Relaxed surfaces of In3Si23 (Pm-3n)

Miller indices refer to the conventional cell with roughly a = 10.2 Å. A slab's termination, or an adsorbate's site, needn't be the most stable one. Unless it was free, the lattice is the bulk crystal's, which may come from another functional.

A (210) slab with N added as an adsorbate (12 In, 1 N and 92 Si atoms), relaxed in RPBE with the first 65 atoms held:
105
Lattice="10.2867 0 0 0 23.0018 0 0 0 23.5407" pbc="T T F"
In 0.006 20.464 4.933
In 0.028 8.641 5.018
In 5.143 4.292 5.846
Si 0.038 11.403 6.152
Si 1.264 15.275 6.291
Si 9.207 15.103 6.619
Si 8.658 12.911 6.711
Si 1.592 13.024 6.733
Si 5.122 11.035 6.842
Si 5.14 6.939 6.864
Si 1.912 21.286 6.988
Si 8.375 21.286 6.984
Si 1.871 2.312 7.154
Si 8.414 2.314 7.15
Si 2.941 0.307 7.406
Si 7.348 0.308 7.404
Si 10.284 7.924 7.832
Si 3.986 17.797 7.939
Si 6.279 17.819 7.91
Si 6.835 12.239 7.992
Si 3.417 12.257 7.989
Si 5.14 9.04 8.202
Si 2.477 16.01 8.214
Si 7.779 16.037 8.234
Si 5.144 0.203 8.265
Si 3.614 5.789 8.306
Si 6.672 5.791 8.302
Si 0.003 10.273 8.309
Si 10.285 21.976 8.283
Si 10.285 1.44 8.406
Si 3.2 19.944 8.443
Si 7.088 19.949 8.445
Si 3.16 3.52 8.76
Si 7.126 3.52 8.76
Si 1.896 7.144 9.068
Si 8.391 7.144 9.068
Si 3.936 14.328 9.107
Si 6.351 14.328 9.107
Si 5.143 21.035 9.287
Si 5.143 2.3 9.37
Si 1.983 10.961 9.44
Si 8.304 10.961 9.44
In 0 13.801 9.37
Si 3.248 8.958 9.673
Si 7.039 8.958 9.673
Si 1.208 16.988 9.994
Si 9.079 16.988 9.994
Si 1.896 19.249 10.277
Si 8.391 19.249 10.277
Si 0 20.688 10.327
In 2.572 0 10.52
In 7.715 0 10.52
In 5.143 5.75 10.52
In 5.143 17.251 10.52
Si 0 2.314 10.714
Si 1.896 3.753 10.763
Si 8.391 3.753 10.763
Si 1.208 6.014 11.047
Si 9.079 6.014 11.047
Si 3.248 14.044 11.368
Si 7.039 14.044 11.368
Si 1.983 12.041 11.601
Si 8.304 12.041 11.601
In 0 9.201 11.67
Si 5.143 20.702 11.67
Si 5.098 1.94 11.753
Si 3.937 8.698 11.938
Si 6.347 8.72 11.946
Si 1.776 15.789 11.953
Si 8.472 15.826 11.967
Si 3.272 19.335 12.264
Si 7.167 19.527 12.301
Si 3.158 3.026 12.626
Si 7.047 3.054 12.577
Si 10.281 21.752 12.565
Si 0.003 12.7 12.749
Si 3.609 17.051 12.69
Si 6.728 17.22 12.708
Si 10.23 1.144 12.769
Si 2.486 6.993 12.821
Si 7.756 6.975 12.794
Si 5.143 13.978 12.846
Si 4.96 22.782 12.797
Si 3.961 5.182 13.109
Si 6.252 5.19 13.116
Si 3.408 10.75 13.062
Si 6.843 10.783 13.066
Si 10.269 15.036 13.304
N 1.523 21.53 13.413
Si 7.232 22.758 13.582
Si 8.448 20.824 13.815
Si 2.852 22.557 14.044
Si 1.852 1.72 14.128
Si 8.303 1.755 14.089
Si 5.118 11.98 14.186
Si 5.197 16.069 14.163
Si 1.593 9.989 14.337
Si 8.663 10.099 14.348
Si 9.192 7.901 14.416
Si 2.341 20.23 14.369
Si 1.253 7.735 14.73
Si 0.035 11.612 14.924
In 4.81 18.667 15.337
In 10.237 2.728 16.119
In 0.031 14.362 16.157

A (210) slab with N added as an adsorbate (12 In, 1 N and 92 Si atoms), relaxed in RPBE with the first 65 atoms held:
105
Lattice="10.2867 0 0 0 23.0018 0 0 0 23.5407" pbc="T T F"
In 0.006 20.464 4.933
In 0.028 8.641 5.018
In 5.143 4.292 5.846
Si 0.038 11.403 6.152
Si 1.264 15.275 6.291
Si 9.207 15.103 6.619
Si 8.658 12.911 6.711
Si 1.592 13.024 6.733
Si 5.122 11.035 6.842
Si 5.14 6.939 6.864
Si 1.912 21.286 6.988
Si 8.375 21.286 6.984
Si 1.871 2.312 7.154
Si 8.414 2.314 7.15
Si 2.941 0.307 7.406
Si 7.348 0.308 7.404
Si 10.284 7.924 7.832
Si 3.986 17.797 7.939
Si 6.279 17.819 7.91
Si 6.835 12.239 7.992
Si 3.417 12.257 7.989
Si 5.14 9.04 8.202
Si 2.477 16.01 8.214
Si 7.779 16.037 8.234
Si 5.144 0.203 8.265
Si 3.614 5.789 8.306
Si 6.672 5.791 8.302
Si 0.003 10.273 8.309
Si 10.285 21.976 8.283
Si 10.285 1.44 8.406
Si 3.2 19.944 8.443
Si 7.088 19.949 8.445
Si 3.16 3.52 8.76
Si 7.126 3.52 8.76
Si 1.896 7.144 9.068
Si 8.391 7.144 9.068
Si 3.936 14.328 9.107
Si 6.351 14.328 9.107
Si 5.143 21.035 9.287
Si 5.143 2.3 9.37
Si 1.983 10.961 9.44
Si 8.304 10.961 9.44
In 0 13.801 9.37
Si 3.248 8.958 9.673
Si 7.039 8.958 9.673
Si 1.208 16.988 9.994
Si 9.079 16.988 9.994
Si 1.896 19.249 10.277
Si 8.391 19.249 10.277
Si 0 20.688 10.327
In 2.572 0 10.52
In 7.715 0 10.52
In 5.143 5.75 10.52
In 5.143 17.251 10.52
Si 0 2.314 10.714
Si 1.896 3.753 10.763
Si 8.391 3.753 10.763
Si 1.208 6.014 11.047
Si 9.079 6.014 11.047
Si 3.248 14.044 11.368
Si 7.039 14.044 11.368
Si 1.983 12.041 11.601
Si 8.304 12.041 11.601
In 0 9.201 11.67
Si 5.143 20.702 11.67
Si 5.119 1.954 11.767
Si 3.94 8.711 11.938
Si 6.352 8.719 11.948
Si 1.791 15.806 11.954
Si 8.461 15.835 11.968
Si 3.161 19.491 12.287
Si 7.142 19.501 12.294
Si 7.089 3.042 12.604
Si 3.206 3.097 12.636
Si 0.004 12.707 12.747
Si 3.559 17.172 12.67
Si 6.711 17.211 12.73
Si 2.486 7.015 12.819
Si 7.779 6.987 12.799
Si 0.187 21.127 12.757
Si 4.869 22.793 12.798
Si 0.188 1.397 12.937
Si 5.133 14.043 12.852
N 0.869 22.759 12.864
Si 4.012 5.246 13.074
Si 6.298 5.193 13.127
Si 3.401 10.756 13.061
Si 6.856 10.779 13.068
Si 10.272 15.044 13.286
Si 7.212 22.8 13.528
Si 8.333 20.832 13.82
Si 2.42 22.727 13.82
Si 8.364 1.734 14.116
Si 5.122 12.005 14.128
Si 5.121 16.156 14.168
Si 2.021 20.336 14.212
Si 2.006 2.067 14.4
Si 9.213 7.915 14.42
Si 1.592 9.997 14.351
Si 8.678 10.112 14.356
Si 1.273 7.739 14.75
Si 0.044 11.631 14.932
In 4.546 18.878 15.257
In 0.03 14.399 16.135
In 10.116 2.853 16.29

A (210) slab (12 In and 92 Si atoms), relaxed in RPBE with the first 65 atoms held:
104
Lattice="10.2867 0 0 0 23.0018 0 0 0 23.5407" pbc="T T F"
In 0.006 20.464 4.933
In 0.028 8.641 5.018
In 5.143 4.292 5.846
Si 0.038 11.403 6.152
Si 1.264 15.275 6.291
Si 9.207 15.103 6.619
Si 8.658 12.911 6.711
Si 1.592 13.024 6.733
Si 5.122 11.035 6.842
Si 5.14 6.939 6.864
Si 1.912 21.286 6.988
Si 8.375 21.286 6.984
Si 1.871 2.312 7.154
Si 8.414 2.314 7.15
Si 2.941 0.307 7.406
Si 7.348 0.308 7.404
Si 10.284 7.924 7.832
Si 3.986 17.797 7.939
Si 6.279 17.819 7.91
Si 6.835 12.239 7.992
Si 3.417 12.257 7.989
Si 5.14 9.04 8.202
Si 2.477 16.01 8.214
Si 7.779 16.037 8.234
Si 5.144 0.203 8.265
Si 3.614 5.789 8.306
Si 6.672 5.791 8.302
Si 0.003 10.273 8.309
Si 10.285 21.976 8.283
Si 10.285 1.44 8.406
Si 3.2 19.944 8.443
Si 7.088 19.949 8.445
Si 3.16 3.52 8.76
Si 7.126 3.52 8.76
Si 1.896 7.144 9.068
Si 8.391 7.144 9.068
Si 3.936 14.328 9.107
Si 6.351 14.328 9.107
Si 5.143 21.035 9.287
Si 5.143 2.3 9.37
Si 1.983 10.961 9.44
Si 8.304 10.961 9.44
In 0 13.801 9.37
Si 3.248 8.958 9.673
Si 7.039 8.958 9.673
Si 1.208 16.988 9.994
Si 9.079 16.988 9.994
Si 1.896 19.249 10.277
Si 8.391 19.249 10.277
Si 0 20.688 10.327
In 2.572 0 10.52
In 7.715 0 10.52
In 5.143 5.75 10.52
In 5.143 17.251 10.52
Si 0 2.314 10.714
Si 1.896 3.753 10.763
Si 8.391 3.753 10.763
Si 1.208 6.014 11.047
Si 9.079 6.014 11.047
Si 3.248 14.044 11.368
Si 7.039 14.044 11.368
Si 1.983 12.041 11.601
Si 8.304 12.041 11.601
In 0 9.201 11.67
Si 5.143 20.702 11.67
Si 5.145 1.965 11.755
Si 3.935 8.725 11.948
Si 6.345 8.716 11.94
Si 1.799 15.816 11.965
Si 8.489 15.814 11.964
Si 3.133 19.519 12.293
Si 7.156 19.524 12.294
Si 3.204 3.065 12.594
Si 7.081 3.072 12.596
Si -0.001 21.579 12.633
Si 10.284 12.702 12.749
Si 3.551 17.205 12.682
Si 6.741 17.209 12.675
Si 0 1.04 12.762
Si 2.511 6.991 12.798
Si 7.798 7.011 12.812
Si 5.148 13.981 12.84
Si 5.144 22.799 12.78
Si 4.004 5.202 13.13
Si 6.297 5.221 13.106
Si 3.45 10.794 13.07
Si 6.864 10.772 13.067
Si 0.003 15.038 13.297
Si 2.94 22.704 13.635
Si 7.348 22.705 13.637
Si 1.854 20.709 13.909
Si 8.433 20.71 13.913
Si 8.368 1.728 14.048
Si 1.918 1.726 14.051
Si 5.149 16.11 14.098
Si 5.163 11.999 14.22
Si 8.687 10.006 14.326
Si 1.623 10.106 14.336
Si 1.102 7.906 14.447
Si 9.033 7.757 14.713
Si 10.251 11.617 14.924
In 5.166 18.74 15.107
In 10.28 2.544 16.088
In 10.259 14.364 16.15

A (210) slab (18 In and 138 Si atoms), relaxed in r2SCAN with the first 62 atoms held:
156
Lattice="10.1888 0 0 0 22.7828 0 0 0 28.0097" pbc="T T F"
Si 1.877 5.396 11.486
Si 8.312 5.396 11.486
Si 0 6.823 11.536
In 5.094 3.417 11.727
In 2.547 9.113 11.727
In 7.642 9.113 11.727
In 5.094 14.809 11.727
Si 0 11.403 11.917
Si 1.877 12.83 11.967
Si 8.312 12.83 11.967
Si 1.195 15.07 12.249
Si 8.994 15.07 12.249
Si 3.217 0.24 12.566
Si 6.971 0.24 12.566
Si 1.963 21.039 12.795
Si 8.226 21.039 12.795
Si 5.094 6.835 12.866
Si 5.094 11.06 12.948
In 0 18.226 12.866
Si 3.9 17.703 13.127
Si 6.289 17.703 13.127
Si 1.877 2.038 13.165
Si 8.312 2.038 13.165
Si 3.132 5.625 13.47
Si 7.057 5.625 13.47
Si 0 7.892 13.673
Si 3.217 12.231 13.765
Si 6.971 12.231 13.765
Si 5.094 0.191 13.993
Si 5.094 8.922 14.016
Si 0 10.252 14.005
Si 2.547 15.948 14.005
Si 7.642 15.948 14.005
Si 0 21.644 14.005
Si 3.217 19.665 14.245
Si 6.971 19.665 14.245
Si 0 1.221 14.337
Si 3.132 3.488 14.539
Si 7.057 3.488 14.539
Si 1.877 7.075 14.844
Si 8.312 7.075 14.844
Si 3.9 14.192 14.883
Si 6.289 14.192 14.883
Si 5.094 2.278 15.144
In 0 13.67 15.144
Si 5.094 20.836 15.062
Si 1.963 10.857 15.214
Si 8.226 10.857 15.214
Si 3.217 8.873 15.444
Si 6.971 8.873 15.444
Si 1.195 16.826 15.76
Si 8.994 16.826 15.76
Si 1.877 19.066 16.043
Si 8.312 19.066 16.043
Si 0 20.493 16.092
In 2.547 0 16.283
In 7.642 0 16.283
In 5.094 5.696 16.283
In 5.094 17.087 16.283
Si 0 2.29 16.474
Si 1.877 3.717 16.523
Si 8.312 3.717 16.523
In 10.187 17.78 6.369
In 0 5.352 7.542
Si 10.187 20.474 7.456
Si 1.165 1.394 7.748
Si 9.02 1.399 7.738
In 0.001 13.375 7.688
Si 1.659 21.973 7.893
Si 8.53 21.977 7.894
Si 1.891 7.337 8.133
Si 8.297 7.337 8.135
Si 5.094 20.008 8.061
Si 1.822 11.323 8.385
Si 8.367 11.323 8.386
Si 2.878 9.323 8.691
Si 7.308 9.324 8.686
Si 5.093 15.868 8.652
Si 3.98 4.035 8.94
Si 6.211 4.035 8.937
Si -0.001 17.06 9.077
Si 3.426 21.241 9.176
Si 6.763 21.242 9.176
Si 2.545 2.266 9.441
Si 7.645 2.265 9.44
Si 0 8.028 9.478
Si 5.094 9.319 9.51
Si 3.317 14.754 9.47
Si 6.87 14.754 9.472
Si 5.094 18.097 9.474
Si -0.001 19.362 9.598
Si 3.174 6.089 9.656
Si 7.014 6.088 9.656
Si 0 10.441 9.685
Si 3.085 12.509 9.969
Si 7.103 12.51 9.968
In 10.187 0.023 10.143
Si 3.906 0.498 10.309
Si 6.283 0.498 10.31
Si 1.793 16.257 10.299
Si 8.395 16.257 10.3
Si 5.094 7.172 10.513
Si 5.094 11.408 10.608
Si 2.013 20.008 10.665
Si 8.175 20.007 10.665
Si 3.214 18.012 10.896
Si 6.974 18.012 10.896
Si 1.195 3.152 11.197
Si 8.994 3.151 11.197
Si 1.194 5.962 16.813
Si 8.994 5.961 16.813
Si 3.215 13.884 17.113
Si 6.975 13.884 17.113
Si 2.014 11.889 17.345
Si 8.176 11.888 17.345
Si 5.094 20.488 17.402
Si 5.094 1.941 17.496
Si 3.906 8.615 17.7
Si 6.283 8.615 17.7
Si 1.794 15.639 17.71
Si 8.396 15.639 17.71
In 0.002 9.09 17.867
Si 3.086 19.386 18.041
Si 7.104 19.387 18.041
Si 0 21.455 18.324
Si 3.175 3.025 18.354
Si 7.015 3.024 18.354
Si 0.001 12.534 18.411
Si 0 1.085 18.532
Si 5.095 13.799 18.535
Si 3.319 17.142 18.538
Si 6.872 17.142 18.539
Si 5.094 22.577 18.5
Si 2.544 6.848 18.57
Si 7.644 6.847 18.569
Si 3.426 10.654 18.833
Si 6.763 10.654 18.834
Si 0.001 14.836 18.932
Si 3.978 5.079 19.072
Si 6.209 5.078 19.069
Si 2.881 22.572 19.323
Si 7.31 22.573 19.318
Si 5.095 16.028 19.358
Si 1.822 20.573 19.624
Si 8.367 20.573 19.625
Si 1.892 1.776 19.875
Si 8.298 1.776 19.876
Si 5.094 11.888 19.949
Si 1.659 9.919 20.115
Si 8.53 9.923 20.117
Si 1.169 7.714 20.272
Si 9.024 7.719 20.261
In -0.001 18.52 20.322
In 0 3.761 20.468
Si 0.002 11.422 20.554
In 0.002 14.116 21.641

A (110) slab (12 In and 92 Si atoms), relaxed in r2SCAN with the first 44 atoms held:
104
Lattice="10.1888 0 0 0 14.4091 0 0 0 28.7491" pbc="T T F"
Si 1.877 0 11.72
Si 8.312 0 11.72
Si 3.217 7.205 11.72
Si 6.971 7.205 11.72
Si 3.9 9.419 12.16
Si 6.289 9.419 12.16
Si 1.195 12.195 12.16
Si 8.994 12.195 12.16
Si 5.094 1.801 12.573
Si 0 5.403 12.573
In 0 9.006 12.573
In 5.094 12.608 12.573
Si 0 3.059 13.005
Si 5.094 4.145 13.005
Si 3.132 0.845 13.53
Si 7.057 0.845 13.53
Si 1.963 6.36 13.53
Si 8.226 6.36 13.53
Si 1.877 2.655 14.375
Si 8.312 2.655 14.375
Si 3.217 4.55 14.375
Si 6.971 4.55 14.375
Si 3.217 9.859 14.375
Si 6.971 9.859 14.375
Si 1.877 11.754 14.375
Si 8.312 11.754 14.375
Si 1.963 8.049 15.219
Si 8.226 8.049 15.219
Si 3.132 13.564 15.219
Si 7.057 13.564 15.219
Si 5.094 10.264 15.744
Si 0 11.35 15.744
In 5.094 1.801 16.176
In 0 5.403 16.176
Si 0 9.006 16.176
Si 5.094 12.608 16.176
Si 1.195 2.214 16.589
Si 8.994 2.214 16.589
Si 3.9 4.99 16.589
Si 6.289 4.99 16.589
Si 1.877 0 17.029
Si 8.312 0 17.029
Si 3.217 7.205 17.029
Si 6.971 7.205 17.029
In 5.094 8.294 6.653
In 0 13.32 6.653
Si 3.043 2.61 7.495
Si 7.146 2.61 7.495
Si 2.052 4.595 7.495
Si 8.137 4.595 7.495
Si 1.818 0.734 7.991
Si 8.371 0.734 7.991
Si 3.276 6.47 7.991
Si 6.912 6.47 7.991
Si 5.094 2.972 8.477
Si 0 4.232 8.477
Si 0 1.881 9.008
Si 5.094 5.324 9.008
Si 1.119 9.356 9.678
Si 9.07 9.356 9.678
Si 3.976 12.257 9.678
Si 6.213 12.257 9.678
Si 3.176 0.025 9.774
Si 7.013 0.025 9.774
Si 1.919 7.179 9.774
Si 8.27 7.179 9.774
Si 5.094 1.328 10.22
Si 0 5.877 10.22
In 2.547 3.602 10.311
In 7.642 3.602 10.311
Si 2.547 10.807 10.8
Si 7.642 10.807 10.8
Si 0 1.393 11.333
Si 5.094 5.812 11.333
Si 5.094 8.597 17.416
Si 0 13.017 17.416
Si 2.547 3.602 17.949
Si 7.642 3.602 17.949
In 2.547 10.807 18.438
In 7.642 10.807 18.438
Si 0 8.532 18.529
Si 5.094 13.081 18.529
Si 1.919 7.23 18.976
Si 8.27 7.23 18.976
Si 3.176 14.384 18.976
Si 7.013 14.384 18.976
Si 3.976 2.152 19.071
Si 6.213 2.152 19.071
Si 1.119 5.053 19.071
Si 9.07 5.053 19.071
Si 5.094 9.086 19.741
Si 0 12.528 19.741
Si 0 10.177 20.272
Si 5.094 11.437 20.272
Si 3.276 7.939 20.758
Si 6.912 7.939 20.758
Si 1.818 13.675 20.758
Si 8.371 13.675 20.758
Si 2.052 9.814 21.254
Si 8.137 9.814 21.254
Si 3.043 11.799 21.254
Si 7.146 11.799 21.254
In 0 1.089 22.096
In 5.094 6.116 22.096

A (110) slab (18 In and 138 Si atoms), relaxed in r2SCAN with the first 36 atoms held:
156
Lattice="10.1888 0 0 0 14.4091 0 0 0 35.9536" pbc="T T F"
Si 5.094 10.264 15.744
Si 0 11.35 15.744
In 5.094 1.801 16.176
In 0 5.403 16.176
Si 0 9.006 16.176
Si 5.094 12.608 16.176
Si 1.195 2.214 16.589
Si 8.994 2.214 16.589
Si 3.9 4.99 16.589
Si 6.289 4.99 16.589
Si 1.877 0 17.029
Si 8.312 0 17.029
Si 3.217 7.205 17.029
Si 6.971 7.205 17.029
Si 5.094 8.574 17.434
Si 0 13.04 17.434
Si 2.547 3.602 17.977
Si 7.642 3.602 17.977
In 2.547 10.807 17.977
In 7.642 10.807 17.977
Si 0 8.574 18.52
Si 5.094 13.04 18.52
Si 3.217 0 18.924
Si 6.971 0 18.924
Si 1.877 7.205 18.924
Si 8.312 7.205 18.924
Si 3.9 2.214 19.365
Si 6.289 2.214 19.365
Si 1.195 4.99 19.365
Si 8.994 4.99 19.365
In 0 1.801 19.778
In 5.094 5.403 19.778
Si 5.094 9.006 19.778
Si 0 12.608 19.778
Si 0 10.264 20.21
Si 5.094 11.35 20.21
In 5.094 8.391 6.801
In 0 13.222 6.801
Si 3.042 2.608 7.479
Si 7.147 2.608 7.479
Si 2.053 4.596 7.479
Si 8.136 4.596 7.479
Si 1.814 0.737 7.988
Si 8.374 0.737 7.988
Si 3.28 6.467 7.988
Si 6.909 6.467 7.988
Si 5.094 2.968 8.46
Si 0 4.237 8.46
Si 0 1.892 9.005
Si 5.094 5.312 9.005
Si 1.127 9.376 9.633
Si 9.061 9.376 9.633
Si 3.967 12.238 9.633
Si 6.222 12.238 9.633
Si 3.176 0.013 9.762
Si 7.013 0.013 9.762
Si 1.918 7.191 9.762
Si 8.271 7.191 9.762
Si 5.094 1.319 10.194
Si 0 5.886 10.194
In 2.547 3.602 10.296
In 7.642 3.602 10.296
Si 2.547 10.807 10.807
Si 7.642 10.807 10.807
Si 0 1.429 11.335
Si 5.094 5.775 11.335
Si 1.863 0.022 11.699
Si 8.326 0.022 11.699
Si 3.232 7.182 11.699
Si 6.957 7.182 11.699
Si 3.898 9.394 12.164
Si 6.291 9.394 12.164
Si 1.197 12.22 12.164
Si 8.992 12.22 12.164
In 0 9.13 12.424
In 5.094 12.484 12.424
Si 5.094 1.788 12.543
Si 0 5.417 12.543
Si 0 3.084 13.025
Si 5.094 4.12 13.025
Si 3.137 0.835 13.512
Si 7.052 0.835 13.512
Si 1.957 6.37 13.512
Si 8.231 6.37 13.512
Si 1.878 2.651 14.368
Si 8.311 2.651 14.368
Si 3.216 4.554 14.368
Si 6.972 4.554 14.368
Si 3.213 9.852 14.368
Si 6.976 9.852 14.368
Si 1.881 11.762 14.368
Si 8.308 11.762 14.368
Si 1.961 8.043 15.217
Si 8.228 8.043 15.217
Si 3.133 13.571 15.217
Si 7.056 13.571 15.217
Si 3.133 8.043 20.736
Si 7.056 8.043 20.736
Si 1.961 13.571 20.736
Si 8.228 13.571 20.736
Si 3.216 2.651 21.585
Si 6.972 2.651 21.585
Si 1.878 4.554 21.585
Si 8.311 4.554 21.585
Si 1.881 9.852 21.586
Si 8.308 9.852 21.586
Si 3.213 11.762 21.586
Si 6.976 11.762 21.586
Si 1.957 0.835 22.441
Si 8.231 0.835 22.441
Si 3.137 6.37 22.441
Si 7.052 6.37 22.441
Si 5.094 3.084 22.929
Si 0 4.12 22.929
Si 0 1.788 23.411
Si 5.094 5.417 23.411
In 5.094 9.13 23.53
In 0 12.484 23.53
Si 1.197 9.394 23.79
Si 8.992 9.394 23.79
Si 3.898 12.22 23.79
Si 6.291 12.22 23.79
Si 3.232 0.022 24.255
Si 6.957 0.022 24.255
Si 1.863 7.182 24.255
Si 8.326 7.182 24.255
Si 5.094 1.429 24.618
Si 0 5.775 24.618
Si 2.547 10.807 25.146
Si 7.642 10.807 25.146
In 2.547 3.602 25.657
In 7.642 3.602 25.657
Si 0 1.319 25.76
Si 5.094 5.886 25.76
Si 1.918 0.013 26.192
Si 8.271 0.013 26.192
Si 3.176 7.191 26.192
Si 7.013 7.191 26.192
Si 3.967 9.376 26.32
Si 6.222 9.376 26.32
Si 1.127 12.238 26.32
Si 9.061 12.238 26.32
Si 5.094 1.892 26.949
Si 0 5.312 26.949
Si 0 2.968 27.494
Si 5.094 4.237 27.494
Si 3.28 0.737 27.966
Si 6.909 0.737 27.966
Si 1.814 6.467 27.966
Si 8.374 6.467 27.966
Si 2.053 2.608 28.475
Si 8.136 2.608 28.475
Si 3.042 4.596 28.475
Si 7.147 4.596 28.475
In 0 8.391 29.153
In 5.094 13.222 29.153

A (100) slab (12 In and 92 Si atoms), relaxed in r2SCAN with the first 52 atoms held:
104
Lattice="10.1888 0 0 0 10.1888 0 0 0 33.5227" pbc="T T F"
In 5.094 2.547 12.264
Si 1.195 3.132 12.264
Si 8.994 3.132 12.264
Si 2.547 5.094 12.264
Si 7.642 5.094 12.264
Si 1.195 7.057 12.264
Si 8.994 7.057 12.264
In 5.094 7.642 12.264
Si 3.132 0 13.459
Si 7.057 0 13.459
Si 1.877 1.877 14.141
Si 8.312 1.877 14.141
Si 1.877 8.312 14.141
Si 8.312 8.312 14.141
Si 3.9 5.094 14.227
Si 6.289 5.094 14.227
Si 5.094 0 14.812
In 0 5.094 14.812
Si 0 1.195 15.396
Si 0 8.994 15.396
Si 3.217 3.217 15.482
Si 6.971 3.217 15.482
Si 3.217 6.971 15.482
Si 6.971 6.971 15.482
Si 5.094 1.963 16.164
Si 5.094 8.226 16.164
In 2.547 0 17.359
In 7.642 0 17.359
Si 0 2.547 17.359
Si 1.963 3.9 17.359
Si 8.226 3.9 17.359
Si 1.963 6.289 17.359
Si 8.226 6.289 17.359
Si 0 7.642 17.359
Si 5.094 1.963 18.554
Si 5.094 8.226 18.554
Si 3.217 3.217 19.236
Si 6.971 3.217 19.236
Si 3.217 6.971 19.236
Si 6.971 6.971 19.236
Si 0 1.195 19.322
Si 0 8.994 19.322
Si 5.094 0 19.906
In 0 5.094 19.906
Si 3.9 5.094 20.49
Si 6.289 5.094 20.49
Si 1.877 1.877 20.576
Si 8.312 1.877 20.576
Si 1.877 8.312 20.576
Si 8.312 8.312 20.576
Si 3.132 0 21.258
Si 7.057 0 21.258
Si 0 2.445 6.983
Si 0 7.744 6.983
In 3.178 0 7.204
In 7.011 0 7.204
Si 1.676 3.971 7.531
Si 8.513 3.971 7.531
Si 1.676 6.218 7.531
Si 8.513 6.218 7.531
Si 5.094 1.863 8.347
Si 5.094 8.326 8.347
Si 0 1.196 9.046
Si 3.271 3.188 9.041
Si 6.918 3.188 9.041
Si 3.271 7.001 9.041
Si 6.918 7.001 9.041
Si 0 8.993 9.046
In 0 5.094 9.661
Si 5.094 0 9.88
Si 3.907 5.094 10.301
Si 6.281 5.094 10.301
Si 1.847 1.871 10.366
Si 8.341 1.871 10.366
Si 1.847 8.317 10.366
Si 8.341 8.317 10.366
Si 3.083 0 11.101
Si 7.106 0 11.101
Si 1.191 3.143 22.449
Si 8.998 3.143 22.449
Si 2.531 5.094 22.449
Si 7.658 5.094 22.449
Si 1.191 7.045 22.449
Si 8.998 7.045 22.449
In 5.094 2.692 23.129
In 5.094 7.497 23.129
Si 3.145 0 23.621
Si 7.044 0 23.621
Si 1.958 1.909 24.311
Si 8.231 1.909 24.311
Si 1.958 8.28 24.311
Si 8.231 8.28 24.311
Si 3.86 5.094 24.437
Si 6.329 5.094 24.437
Si 5.094 0 24.929
Si 0 1.088 25.158
Si 0 9.1 25.158
In 0 5.094 25.574
Si 3.153 3.279 25.737
Si 7.036 3.279 25.737
Si 3.153 6.91 25.737
Si 7.036 6.91 25.737
Si 5.094 2.104 25.914
Si 5.094 8.085 25.914
